Relaxed structures from a DFT study of a Si dangling bond (backed by two Si and one Ge, a model of the Pb1 centre) near the interface of SiO2 on Si0.5Ge0.5(001) strained to Si

They can include metastable forms and reference structures, such as a clean host or a free molecule. Learned potentials proposed many of the starting structures, and made any amorphous part.

A reaction's end (Ge44H7O69Si89, net moment 1 μB), relaxed in r2SCAN:
209
Lattice="10.8886 0 0 0 10.8886 0 0.5626 0.159 30.5215" pbc="T T T"
O 2.859 8.155 0.137
O 8.371 2.665 0.253
Si 4.391 4.138 0.633
Si 1.687 7.08 0.587
Si 3.931 9.317 0.626
Si 1.314 1.235 0.706
Si 9.134 9.099 0.746
Si 7.278 1.537 0.763
Si 9.44 3.78 0.839
Si 7.495 7.347 0.759
Si 2.794 5.39 1.869
Ge 5.615 8.226 1.943
Si 8.306 5.493 1.996
Ge 0.134 8.227 1.964
Si 2.808 10.875 2.003
Ge 5.715 2.792 2.051
Si 8.275 10.817 2.117
Ge 0.101 2.631 2.173
Ge 4.199 6.762 3.305
Ge 4.212 1.385 3.362
Si 1.527 4.08 3.396
Ge 9.706 6.789 3.429
Si 1.484 9.551 3.429
Si 7.014 4.157 3.472
Si 6.873 9.551 3.485
Ge 9.615 1.263 3.558
Si 2.871 8.174 4.742
Si 2.882 2.764 4.791
Ge 5.55 5.433 4.832
Si 8.301 8.191 4.795
Si 8.316 2.763 4.854
Ge 0.166 5.395 4.852
Ge 0.141 10.809 4.929
Ge 5.527 10.896 4.872
Ge 1.542 1.383 6.227
Ge 6.958 1.394 6.248
Si 4.189 4.084 6.238
Ge 1.564 6.817 6.214
Ge 6.968 6.824 6.224
Si 4.149 9.509 6.22
Si 9.658 4.066 6.258
Si 9.607 9.485 6.273
Si 2.865 5.424 7.644
Si 8.295 5.408 7.62
Ge 0.145 8.17 7.642
Ge 5.572 8.214 7.635
Si 2.834 10.854 7.627
Si 8.285 10.867 7.645
Ge 0.154 2.746 7.669
Ge 5.58 2.774 7.658
Ge 4.174 1.359 9.015
Ge 9.645 6.767 9.031
Si 1.505 9.531 9.049
Ge 9.628 1.351 9.068
Si 1.542 4.087 9.057
Si 6.979 4.096 9.061
Ge 4.2 6.811 9.062
Si 6.945 9.55 9.054
Si 2.881 2.748 10.446
Si 8.298 8.172 10.394
Ge 5.546 10.895 10.447
Si 8.299 2.757 10.476
Ge 5.598 5.42 10.475
Ge 11.03 5.39 10.459
Si 2.85 8.213 10.454
Ge 11.021 10.849 10.479
Si 9.593 9.487 11.816
Ge 1.557 1.364 11.859
Ge 6.901 1.407 11.878
Si 4.211 4.076 11.869
Si 9.661 4.069 11.885
Ge 1.534 6.792 11.853
Ge 7.006 6.817 11.867
Si 4.166 9.578 11.859
Ge 10.961 8.139 13.219
Ge 5.584 8.247 13.195
Si 8.209 10.805 13.169
Ge 11.065 2.732 13.273
Si 2.9 5.417 13.258
Si 8.342 5.419 13.286
Si 2.865 10.898 13.328
Ge 5.545 2.798 13.378
Ge 9.598 1.244 14.498
Ge 4.268 6.852 14.619
Si 1.464 9.463 14.573
Si 1.585 4.077 14.668
Si 7.015 4.147 14.733
Si 6.912 9.536 14.669
Ge 4.158 1.404 14.843
Ge 9.645 6.789 14.755
Si 10.933 10.741 15.876
Si 8.369 2.666 15.963
Si 2.813 8.171 15.967
Ge 11.123 5.407 16.105
Ge 5.817 5.708 16.109
Si 8.267 8.233 16.079
Ge 5.619 10.886 16.171
Si 3 3.003 16.252
O 1.024 0.959 16.583
Si 10.019 3.666 17.242
Si 7.321 1.154 17.413
Si 4.25 4.6 17.367
Si 1.851 6.586 17.399
Si 3.996 9.595 17.363
Si 9.445 9.743 17.372
Si 0.741 2.059 17.747
O 2.236 2.712 17.733
Ge 6.964 7.157 17.775
O 3.091 5.642 17.917
O 8.418 10.92 17.913
H 3.077 10.547 18.052
O 5.071 3.998 18.642
O 6.803 1.977 18.724
O 1.145 7.221 18.722
O 10 8.942 18.697
Si 5.367 8.544 18.889
O 11.193 1.206 19.05
Si 6.375 3.393 19.377
O 7.649 4.417 19.38
Si 10.661 7.658 19.446
O 9.644 6.381 19.46
Si 8.064 5.983 19.635
O 5.975 9.838 19.727
O 4.775 7.526 20.04
Si 10.941 1.236 20.642
O 5.913 3.122 20.888
O 11.057 8.124 20.944
O 9.354 1.191 21.02
O 0.717 2.598 21.169
O 7.764 6.279 21.219
Si 5.666 10.415 21.215
O 0.717 10.768 21.248
O 4.684 0.806 21.252
O 3.311 3 21.471
Si 4.588 7.68 21.646
Si 4.76 2.357 21.719
O 1.625 4.966 21.91
Si 10.947 9.431 21.891
O 7.058 10.901 21.852
O 3.066 7.276 22.007
O 4.945 9.215 22.045
Si 8.614 0.253 22.127
Si 1.837 3.346 22.052
O 9.366 9.708 22.138
O 5.559 6.694 22.471
Si 7.047 6.104 22.669
Si 2.362 6.075 22.83
O 6.99 4.553 23.147
H 10.167 4.868 23.222
O 5.228 2.523 23.263
O 0.795 9.156 23.294
H 9.628 4.39 23.402
O 8.763 0.953 23.567
O 1.615 2.795 23.552
O 3.509 5.252 23.621
O 1.365 6.687 23.939
O 7.754 6.96 23.851
Si 6.216 3.495 24.108
H 2.042 3.221 24.302
Si 0.689 8.055 24.468
O 10.05 7.73 24.794
Si 8.106 1.203 25.013
O 7.228 2.562 24.951
O 5.351 4.345 25.181
Si 3.938 5.114 25.163
Si 8.6 7.209 25.208
O 7.194 10.803 25.428
O 2.756 4.204 25.811
O 4.057 6.566 25.846
O 1.398 8.614 25.789
O 9.332 1.43 26.041
O 8.715 5.807 26.029
O 7.961 8.361 26.163
O 5.443 8.829 26.21
Si 6.89 9.55 26.42
H 2.844 10.605 26.385
O 0.779 2.675 26.665
Si 4.559 7.662 26.928
Si 2.163 9.435 26.951
Si 2.054 3.558 27.116
Si 10.175 2.231 27.155
O 9.382 3.61 27.497
Si 8.987 5.188 27.501
O 3.269 8.401 27.575
O 3.15 2.618 27.838
O 5.312 4.166 27.927
O 6.928 10.167 27.926
O 5.44 6.848 28.028
O 1.646 4.769 28.094
O 1.099 9.944 28.064
O 5.412 1.46 28.25
O 10.21 6.037 28.181
O 10.371 1.187 28.387
O 7.629 5.354 28.358
Si 4.598 2.829 28.522
Si 6.043 5.457 28.609
Si 6.175 0.232 28.996
Si 0.599 5.535 29.054
Si 11.03 10.758 29.082
O 9.912 9.744 29.689
O 1.416 6.727 29.778
O 5.103 10.219 29.817
H 7.753 7.281 29.85
O 7.261 0.911 29.976
O 4.443 3.128 30.109
O 10.913 4.475 30.12
H 2.44 2.29 30.219
O 5.76 5.389 30.211
O 0.961 0.316 30.398

A reaction's end (Ge44H7O69Si89, net moment 1 μB), relaxed in r2SCAN:
209
Lattice="10.8886 0 0 0 10.8886 0 0.5626 0.159 30.5215" pbc="T T T"
O 2.854 8.164 0.127
O 8.372 2.672 0.245
Si 4.387 4.146 0.629
Si 1.681 7.089 0.576
Si 3.93 9.323 0.615
Si 1.309 1.25 0.702
Si 9.133 9.106 0.74
Si 7.278 1.545 0.756
Si 9.437 3.791 0.833
Si 7.491 7.356 0.753
Si 2.788 5.399 1.861
Ge 5.611 8.236 1.938
Ge 5.716 2.804 2.044
Si 8.302 5.503 1.989
Ge 0.132 8.236 1.957
Si 2.807 10.887 1.991
Si 8.274 10.827 2.111
Ge 0.097 2.643 2.17
Ge 4.193 6.772 3.299
Ge 4.209 1.397 3.353
Si 1.522 4.093 3.391
Ge 9.702 6.801 3.422
Si 1.482 9.564 3.42
Si 7.012 4.17 3.468
Si 6.869 9.563 3.477
Ge 9.611 1.276 3.554
Si 2.867 8.188 4.735
Si 2.88 2.777 4.783
Ge 0.161 5.41 4.845
Ge 5.546 5.446 4.827
Si 8.297 8.205 4.789
Si 8.314 2.778 4.852
Ge 0.139 10.821 4.923
Ge 5.523 10.91 4.865
Ge 1.54 1.397 6.221
Ge 6.952 1.41 6.241
Si 4.183 4.098 6.233
Ge 1.558 6.832 6.207
Ge 6.963 6.839 6.218
Si 4.145 9.525 6.213
Si 9.655 4.085 6.255
Si 9.601 9.5 6.267
Si 2.859 5.44 7.636
Si 8.291 5.427 7.617
Ge 5.567 8.232 7.629
Ge 11.028 8.185 7.636
Si 2.831 10.869 7.625
Si 8.279 10.885 7.638
Ge 0.155 2.764 7.661
Ge 5.575 2.788 7.653
Ge 4.171 1.376 9.015
Ge 9.637 6.79 9.031
Si 1.499 9.545 9.042
Si 6.936 9.571 9.049
Ge 9.622 1.375 9.055
Si 1.541 4.103 9.054
Si 6.973 4.114 9.054
Ge 4.192 6.828 9.054
Si 2.884 2.769 10.448
Si 2.844 8.228 10.449
Si 8.289 8.199 10.393
Si 8.294 2.777 10.468
Ge 5.591 5.439 10.464
Ge 11.021 5.404 10.452
Ge 5.543 10.914 10.452
Ge 11.013 10.87 10.461
Ge 1.548 1.379 11.843
Ge 1.528 6.8 11.845
Si 9.579 9.527 11.809
Ge 6.905 1.43 11.878
Si 4.221 4.095 11.873
Si 9.649 4.091 11.882
Ge 6.989 6.84 11.857
Si 4.155 9.595 11.857
Ge 10.951 8.165 13.184
Ge 5.572 8.264 13.196
Si 8.21 10.843 13.189
Ge 11.05 2.74 13.255
Si 2.894 5.429 13.256
Si 8.326 5.45 13.277
Si 2.849 10.919 13.319
Ge 5.568 2.824 13.389
Ge 9.594 1.287 14.53
Si 1.574 4.069 14.648
Ge 4.251 6.87 14.621
Si 1.438 9.477 14.553
Ge 9.62 6.833 14.729
Si 6.898 9.559 14.668
Ge 4.16 1.421 14.822
Si 7.03 4.19 14.763
Si 10.923 10.751 15.878
Si 8.38 2.702 16.001
Ge 11.137 5.453 15.997
Si 2.781 8.192 15.95
Ge 5.797 5.736 16.125
Si 8.256 8.271 16.086
Si 3.01 3.017 16.224
Ge 5.583 10.888 16.167
O 1.085 0.917 16.568
Si 7.259 1.186 17.391
Si 4.203 4.639 17.364
Si 1.792 6.613 17.369
Si 3.953 9.61 17.358
Si 9.415 9.792 17.392
O 2.304 2.675 17.72
Si 0.861 1.933 17.813
Si 9.842 3.256 17.762
Ge 6.931 7.202 17.768
O 3.027 5.669 17.893
O 8.373 10.968 17.909
H 3.043 10.562 18.053
H 10.079 4.648 18.189
O 6.691 2.029 18.675
O 4.972 4.048 18.674
O 1.071 7.251 18.681
O 9.961 9.011 18.734
H 9.188 2.624 18.939
Si 5.316 8.551 18.884
O 0.586 1.005 19.12
Si 6.292 3.436 19.37
O 7.541 4.492 19.368
O 9.578 6.46 19.485
Si 10.624 7.711 19.456
Si 8.001 6.044 19.644
O 5.939 9.836 19.717
O 4.734 7.526 20.038
Si 11.038 1.145 20.671
O 5.877 3.134 20.888
O 11.079 8.141 20.948
O 9.431 1.065 20.968
O 0.708 2.571 21.165
O 7.736 6.314 21.237
Si 5.683 10.387 21.223
O 4.722 0.789 21.296
O 0.803 10.742 21.406
O 3.294 2.943 21.52
Si 4.564 7.664 21.65
Si 4.763 2.343 21.747
O 7.111 10.823 21.816
O 1.628 4.941 21.899
O 3.044 7.261 22.031
Si 10.999 9.391 21.974
Si 8.657 0.205 22.117
Si 1.816 3.321 22.064
O 4.955 9.191 22.053
O 9.421 9.671 22.242
O 5.522 6.659 22.467
Si 7.019 6.104 22.68
Si 2.364 6.034 22.838
O 7.017 4.548 23.147
O 5.256 2.519 23.281
O 0.85 9.061 23.359
O 8.753 0.993 23.518
O 1.547 2.803 23.569
O 3.525 5.208 23.609
O 7.695 6.966 23.876
O 1.379 6.594 23.985
Si 6.244 3.496 24.118
H 1.998 3.215 24.313
Si 0.688 7.952 24.517
O 10.034 7.638 24.764
Si 8.131 1.207 24.986
O 7.25 2.564 24.97
O 5.378 4.355 25.185
Si 3.957 5.108 25.155
Si 8.575 7.185 25.216
O 7.233 10.796 25.403
O 2.78 4.204 25.819
O 4.072 6.573 25.817
O 1.337 8.483 25.88
O 9.372 1.421 26
O 8.668 5.78 26.035
O 7.992 8.363 26.174
O 5.472 8.828 26.186
H 2.776 10.532 26.287
Si 6.915 9.555 26.407
O 0.792 2.685 26.658
Si 4.587 7.661 26.903
Si 2.15 9.384 26.95
Si 10.191 2.22 27.134
Si 2.067 3.562 27.118
O 9.38 3.587 27.485
Si 8.98 5.164 27.5
O 3.306 8.402 27.566
O 3.152 2.613 27.843
O 5.312 4.164 27.925
O 6.938 10.179 27.909
O 5.471 6.841 27.997
O 1.659 4.772 28.098
O 1.134 9.936 28.087
O 5.415 1.461 28.246
O 10.211 6.02 28.155
O 10.384 1.171 28.36
O 7.639 5.324 28.385
Si 4.6 2.827 28.523
Si 6.049 5.452 28.604
Si 6.182 0.234 28.987
Si 0.598 5.538 29.043
Si 11.041 10.755 29.078
O 9.918 9.744 29.681
O 1.406 6.74 29.766
H 7.749 7.29 29.844
O 5.113 10.215 29.806
O 7.265 0.913 29.97
O 4.446 3.127 30.11
O 10.91 4.486 30.114
H 2.43 2.305 30.213
O 5.743 5.403 30.203
O 0.951 0.332 30.4

A reaction's end (Ge44H7O69Si89, net moment 1 μB), relaxed in HSE06:
209
Lattice="10.8886 0 0 0 10.8886 0 0.5626 0.159 30.5215" pbc="T T T"
O 2.867 8.157 0.15
O 8.37 2.673 0.273
Si 4.41 4.148 0.642
Si 1.698 7.081 0.596
Si 3.937 9.318 0.636
Si 1.322 1.234 0.713
Si 7.283 1.541 0.776
Si 7.509 7.352 0.776
Si 9.148 9.107 0.754
Si 9.44 3.786 0.852
Si 2.81 5.399 1.874
Ge 5.624 8.23 1.949
Si 8.309 5.497 2.011
Ge 0.142 8.229 1.971
Si 2.805 10.869 2.011
Ge 5.719 2.793 2.063
Si 8.282 10.82 2.123
Ge 0.11 2.635 2.175
Ge 4.206 6.77 3.312
Ge 4.209 1.386 3.365
Si 1.538 4.088 3.394
Ge 9.711 6.795 3.435
Si 1.488 9.551 3.439
Si 7.017 4.163 3.481
Si 6.879 9.557 3.487
Ge 9.621 1.27 3.561
Si 2.875 8.178 4.745
Si 2.884 2.77 4.79
Ge 5.552 5.438 4.835
Si 8.303 8.197 4.794
Si 8.319 2.769 4.855
Ge 0.173 5.397 4.85
Ge 0.142 10.812 4.931
Ge 5.527 10.9 4.871
Ge 1.544 1.389 6.225
Ge 6.959 1.399 6.244
Si 4.186 4.09 6.236
Ge 1.567 6.82 6.213
Ge 6.97 6.83 6.222
Si 4.149 9.514 6.218
Si 9.66 4.072 6.254
Si 9.603 9.491 6.271
Ge 5.579 2.779 7.649
Si 2.864 5.427 7.64
Si 8.296 5.411 7.613
Ge 0.144 8.174 7.633
Ge 5.571 8.219 7.63
Si 2.834 10.857 7.622
Si 8.283 10.871 7.639
Ge 0.151 2.75 7.663
Ge 4.174 1.365 9.007
Si 1.539 4.092 9.048
Si 6.978 4.101 9.05
Ge 9.643 6.772 9.021
Si 1.502 9.536 9.037
Si 6.942 9.557 9.046
Ge 9.623 1.357 9.06
Ge 4.195 6.817 9.056
Si 2.876 2.753 10.431
Ge 11.027 5.396 10.448
Si 2.842 8.221 10.442
Si 8.294 8.177 10.379
Ge 5.546 10.901 10.438
Si 8.292 2.763 10.464
Ge 5.596 5.424 10.459
Ge 11.016 10.851 10.465
Ge 1.55 1.369 11.84
Si 4.204 4.08 11.848
Ge 1.527 6.8 11.843
Ge 7 6.824 11.849
Si 9.585 9.49 11.801
Si 4.154 9.587 11.841
Ge 6.9 1.412 11.872
Si 9.651 4.076 11.867
Ge 11.053 2.737 13.248
Si 2.897 5.422 13.235
Ge 10.949 8.147 13.207
Ge 5.573 8.255 13.169
Si 8.209 10.805 13.158
Si 8.332 5.425 13.264
Si 2.854 10.903 13.308
Ge 5.531 2.802 13.358
Ge 9.601 1.247 14.487
Si 1.571 4.085 14.631
Ge 4.26 6.86 14.594
Si 1.452 9.477 14.558
Si 6.895 9.541 14.647
Si 6.999 4.156 14.704
Ge 9.623 6.796 14.736
Ge 4.145 1.406 14.822
Si 8.341 2.666 15.922
Si 2.806 8.181 15.938
Si 10.918 10.736 15.875
Ge 11.109 5.409 16.064
Ge 5.809 5.718 16.083
Si 8.229 8.228 16.059
Si 2.981 3.013 16.209
Ge 5.601 10.884 16.152
O 1.004 0.9 16.654
Si 10.005 3.654 17.177
Si 4.229 4.609 17.324
Si 9.405 9.738 17.339
Si 7.3 1.163 17.383
Si 1.832 6.596 17.353
Si 3.983 9.593 17.35
Si 0.731 2.071 17.743
O 2.225 2.717 17.682
Ge 6.936 7.158 17.767
O 3.075 5.657 17.87
O 8.4 10.933 17.874
H 3.064 10.545 18.032
O 5.044 4 18.597
O 6.781 1.993 18.686
O 1.112 7.255 18.654
O 9.954 8.938 18.664
Si 5.337 8.54 18.89
O 11.196 1.334 19.111
Si 6.337 3.398 19.348
H 1.358 4.481 19.333
O 7.609 4.421 19.369
O 9.623 6.376 19.415
Si 10.633 7.659 19.398
H 0.645 4.543 19.538
Si 8.047 5.979 19.617
O 5.939 9.826 19.736
O 4.747 7.518 20.035
Si 10.916 1.235 20.687
O 5.852 3.12 20.848
O 11.036 8.106 20.895
O 9.324 1.154 21.028
O 7.781 6.273 21.206
Si 5.639 10.391 21.229
O 0.69 10.735 21.207
O 4.678 0.793 21.275
O 0.661 2.54 21.359
O 3.27 2.96 21.516
Si 4.572 7.654 21.643
Si 4.738 2.348 21.721
Si 10.931 9.4 21.856
O 7.04 10.844 21.867
O 3.064 7.208 22.006
O 4.898 9.195 22.044
Si 8.595 0.204 22.13
O 1.59 4.908 22.053
O 9.354 9.666 22.121
Si 1.824 3.292 22.173
O 5.583 6.701 22.456
Si 7.067 6.108 22.658
Si 2.369 6.048 22.89
O 7.01 4.559 23.138
O 5.248 2.533 23.247
O 0.794 9.125 23.246
O 8.763 0.89 23.572
O 1.688 2.733 23.675
O 3.542 5.249 23.66
O 7.789 6.954 23.837
O 1.411 6.706 24.002
Si 6.24 3.494 24.093
H 2.113 3.192 24.404
Si 0.704 8.078 24.467
O 10.069 7.746 24.802
O 7.254 2.552 24.918
Si 8.122 1.194 25.01
O 5.384 4.324 25.187
Si 3.978 5.102 25.194
Si 8.619 7.219 25.201
O 7.201 10.816 25.463
O 1.403 8.703 25.76
O 2.792 4.205 25.851
O 4.108 6.552 25.868
O 9.356 1.446 26.021
O 8.743 5.822 26.025
O 7.965 8.368 26.148
O 5.454 8.832 26.242
Si 6.9 9.554 26.439
H 2.887 10.634 26.433
O 0.798 2.683 26.688
Si 4.571 7.662 26.948
Si 2.178 9.461 26.953
Si 10.187 2.236 27.148
Si 2.071 3.56 27.145
O 9.392 3.615 27.484
Si 9.002 5.194 27.494
O 3.26 8.39 27.557
O 3.164 2.621 27.866
O 5.329 4.168 27.942
O 6.936 10.165 27.947
O 1.655 4.765 28.121
O 5.438 6.851 28.061
O 1.109 9.953 28.068
O 10.224 6.033 28.182
O 5.425 1.466 28.273
O 7.64 5.368 28.34
O 10.367 1.182 28.371
Si 4.614 2.835 28.541
Si 6.059 5.461 28.618
Si 6.184 0.234 29.013
Si 0.603 5.535 29.067
Si 11.035 10.765 29.079
O 9.928 9.75 29.699
O 1.423 6.722 29.795
O 5.112 10.227 29.834
H 7.777 7.273 29.868
O 7.266 0.912 29.994
O 4.453 3.144 30.122
O 10.904 4.491 30.136
H 2.48 2.284 30.243
O 5.794 5.384 30.221
O 0.962 0.34 30.387

A reaction's end (Ge44H7O69Si89, net moment 1 μB), relaxed in HSE06:
209
Lattice="10.8886 0 0 0 10.8886 0 0.5626 0.159 30.5215" pbc="T T T"
O 2.87 8.15 0.153
O 8.374 2.667 0.273
Si 4.4 4.154 0.635
Si 1.699 7.076 0.6
Si 3.938 9.311 0.64
Si 1.322 1.22 0.711
Si 7.281 1.539 0.772
Si 7.511 7.345 0.779
Si 9.146 9.103 0.754
Si 9.444 3.778 0.856
Si 2.809 5.396 1.881
Si 8.313 5.49 2.014
Ge 0.141 8.224 1.971
Ge 5.627 8.222 1.953
Si 2.804 10.859 2.015
Ge 5.714 2.794 2.053
Si 8.278 10.816 2.122
Ge 0.114 2.624 2.177
Ge 4.209 6.763 3.318
Ge 4.212 1.381 3.362
Si 1.54 4.078 3.398
Ge 9.714 6.788 3.438
Si 1.489 9.541 3.443
Si 7.017 4.154 3.48
Si 6.882 9.549 3.49
Ge 9.622 1.26 3.562
Si 2.889 2.762 4.793
Ge 5.556 5.429 4.839
Si 2.878 8.17 4.751
Si 8.307 8.19 4.798
Si 8.322 2.761 4.856
Ge 0.176 5.389 4.854
Ge 0.144 10.803 4.935
Ge 5.531 10.895 4.872
Ge 1.55 1.379 6.227
Ge 6.964 1.39 6.248
Si 4.192 4.08 6.241
Ge 1.572 6.809 6.219
Ge 6.976 6.821 6.226
Si 4.155 9.508 6.222
Si 9.664 4.063 6.258
Si 9.609 9.481 6.277
Si 2.871 5.417 7.646
Si 8.303 5.403 7.619
Ge 0.149 8.165 7.64
Ge 5.577 8.212 7.634
Si 2.84 10.849 7.628
Si 8.289 10.862 7.645
Ge 0.159 2.74 7.666
Ge 5.586 2.771 7.656
Ge 4.181 1.355 9.014
Ge 9.649 6.763 9.03
Si 1.511 9.525 9.044
Ge 9.633 1.347 9.066
Si 1.548 4.078 9.054
Si 6.987 4.093 9.057
Ge 4.204 6.807 9.061
Si 6.949 9.547 9.053
Si 2.888 2.744 10.442
Si 2.852 8.209 10.449
Si 8.3 8.169 10.39
Ge 5.553 10.891 10.447
Si 8.304 2.754 10.47
Ge 5.606 5.417 10.468
Ge 11.035 5.382 10.452
Ge 11.025 10.84 10.472
Ge 1.563 1.355 11.848
Ge 1.54 6.781 11.845
Si 9.595 9.479 11.81
Ge 6.913 1.404 11.875
Si 4.221 4.071 11.859
Si 9.661 4.067 11.877
Ge 7.008 6.816 11.864
Si 4.165 9.573 11.851
Si 2.914 5.412 13.246
Ge 10.956 8.12 13.207
Ge 5.582 8.246 13.19
Si 8.22 10.8 13.166
Ge 11.069 2.728 13.252
Si 8.341 5.415 13.278
Si 2.865 10.887 13.317
Ge 5.556 2.795 13.369
Ge 9.608 1.246 14.49
Si 1.593 4.074 14.638
Ge 4.268 6.85 14.618
Si 1.461 9.446 14.553
Si 7.018 4.15 14.732
Si 6.911 9.538 14.661
Ge 4.168 1.393 14.82
Ge 9.636 6.78 14.753
Si 8.373 2.657 15.943
Si 10.933 10.72 15.854
Si 2.804 8.167 15.961
Ge 11.131 5.384 16.07
Ge 5.819 5.713 16.113
Si 8.251 8.231 16.07
Si 3.014 2.995 16.209
Ge 5.617 10.883 16.169
O 1.07 0.871 16.59
Si 10.076 3.609 17.217
Si 4.231 4.597 17.344
Si 9.43 9.746 17.346
Si 7.32 1.167 17.401
Si 1.831 6.574 17.38
Si 3.981 9.597 17.355
Si 0.796 2.006 17.711
O 2.287 2.656 17.692
Ge 6.942 7.18 17.776
O 3.069 5.631 17.892
O 8.415 10.93 17.889
H 3.065 10.551 18.038
O 5.024 3.969 18.619
H 9.638 4.015 18.564
O 6.82 2.018 18.7
O 1.106 7.198 18.695
O 9.996 8.947 18.662
Si 5.338 8.556 18.894
O 11.212 1.24 19.052
Si 6.332 3.405 19.37
O 7.552 4.479 19.413
Si 10.641 7.669 19.427
O 9.6 6.416 19.47
Si 8.021 6.026 19.656
O 5.937 9.85 19.729
O 4.763 7.536 20.049
Si 10.934 1.256 20.637
O 5.863 3.103 20.869
O 11.059 8.156 20.909
O 9.348 1.199 21.01
O 0.686 2.618 21.186
O 7.756 6.319 21.243
Si 5.649 10.415 21.223
O 0.712 10.791 21.241
O 4.658 0.795 21.281
O 3.276 2.984 21.495
Si 4.728 2.349 21.726
Si 4.58 7.682 21.655
O 7.052 10.901 21.831
O 1.611 4.973 21.922
Si 10.943 9.449 21.869
O 3.059 7.275 22.011
Si 8.605 0.258 22.111
Si 1.809 3.355 22.069
O 4.942 9.213 22.056
O 9.363 9.719 22.113
O 5.549 6.703 22.483
Si 7.037 6.119 22.685
Si 2.345 6.085 22.837
O 6.981 4.563 23.145
O 5.219 2.532 23.258
O 0.784 9.168 23.27
O 8.744 0.944 23.557
O 1.576 2.813 23.568
H 9.906 4.268 23.598
O 3.486 5.263 23.633
O 1.349 6.708 23.935
O 7.748 6.959 23.873
Si 6.207 3.5 24.099
H 2.004 3.238 24.315
Si 0.678 8.08 24.453
O 10.04 7.765 24.787
O 7.216 2.561 24.935
Si 8.1 1.211 25.003
O 5.337 4.342 25.173
Si 3.93 5.118 25.166
Si 8.604 7.229 25.218
O 7.196 10.815 25.442
O 2.748 4.216 25.823
O 4.067 6.567 25.845
O 1.393 8.649 25.765
O 9.331 1.456 26.019
O 8.747 5.833 26.04
O 7.959 8.377 26.17
O 5.446 8.833 26.221
Si 6.887 9.563 26.43
H 2.845 10.622 26.392
O 0.781 2.677 26.674
Si 4.557 7.665 26.927
Si 2.158 9.447 26.939
Si 10.172 2.237 27.146
Si 2.052 3.563 27.125
O 9.387 3.62 27.492
Si 8.997 5.198 27.506
O 3.259 8.403 27.554
O 3.154 2.632 27.843
O 5.326 4.165 27.932
O 6.915 10.179 27.934
O 5.427 6.846 28.031
O 1.637 4.764 28.107
O 1.092 9.945 28.053
O 10.212 6.036 28.206
O 5.402 1.467 28.279
O 7.629 5.369 28.344
O 10.357 1.177 28.364
Si 4.597 2.841 28.532
Si 6.046 5.463 28.607
Si 6.172 0.239 29.013
Si 0.601 5.531 29.072
Si 11.027 10.761 29.071
O 9.922 9.747 29.699
O 1.43 6.713 29.797
O 5.112 10.224 29.842
H 7.778 7.264 29.873
O 7.261 0.916 29.986
O 4.43 3.159 30.111
O 10.914 4.481 30.142
H 2.493 2.268 30.248
O 5.773 5.395 30.209
O 0.964 0.335 30.375
